Relaxed crystal structures

BiSnO2Cl (I4mm), relaxed in HSE06+D3:
{"group": "I4mm", "cell": {"a": 3.838, "c": 12.107}, "sites": [["Bi", "2a", 0, 0, 0], ["Sn", "2a", 0, 0, 0.3034], ["O", "4b", 0, 0.5, 0.3996], ["Cl", "2a", 0, 0, 0.6218]]}

PbSbO2Cl (I4mm), relaxed in HSE06+D3:
{"group": "I4mm", "cell": {"a": 3.803, "c": 12.253}, "sites": [["Pb", "2a", 0, 0, 0], ["Sb", "2a", 0, 0, 0.2985], ["O", "4b", 0, 0.5, 0.3756], ["Cl", "2a", 0, 0, 0.6267]]}

BiSnO2Br (I4mm), relaxed in HSE06+D3:
{"group": "I4mm", "cell": {"a": 3.871, "c": 12.57}, "sites": [["Bi", "2a", 0, 0, 0], ["Sn", "2a", 0, 0, 0.312], ["O", "4b", 0, 0.5, 0.4051], ["Br", "2a", 0, 0, 0.6325]]}

PbBiO2I (I4mm), relaxed in HSE06+D3:
{"group": "I4mm", "cell": {"a": 3.977, "c": 13.419}, "sites": [["Pb", "2a", 0, 0, 0], ["Bi", "2a", 0, 0, 0.3224], ["O", "4b", 0, 0.5, 0.4014], ["I", "2a", 0, 0, 0.6654]]}

PbBiO2Br (I4mm), relaxed in HSE06+D3:
{"group": "I4mm", "cell": {"a": 3.924, "c": 12.681}, "sites": [["Pb", "2a", 0, 0, 0], ["Bi", "2a", 0, 0, 0.3087], ["O", "4b", 0, 0.5, 0.3941], ["Br", "2a", 0, 0, 0.6586]]}

SnSbO2Cl (I4mm), relaxed in HSE06+D3:
{"group": "I4mm", "cell": {"a": 3.766, "c": 11.952}, "sites": [["Sb", "2a", 0, 0, 0], ["Sn", "2a", 0, 0, 0.3017], ["O", "4b", 0, 0.5, 0.41], ["Cl", "2a", 0, 0, 0.64]]}
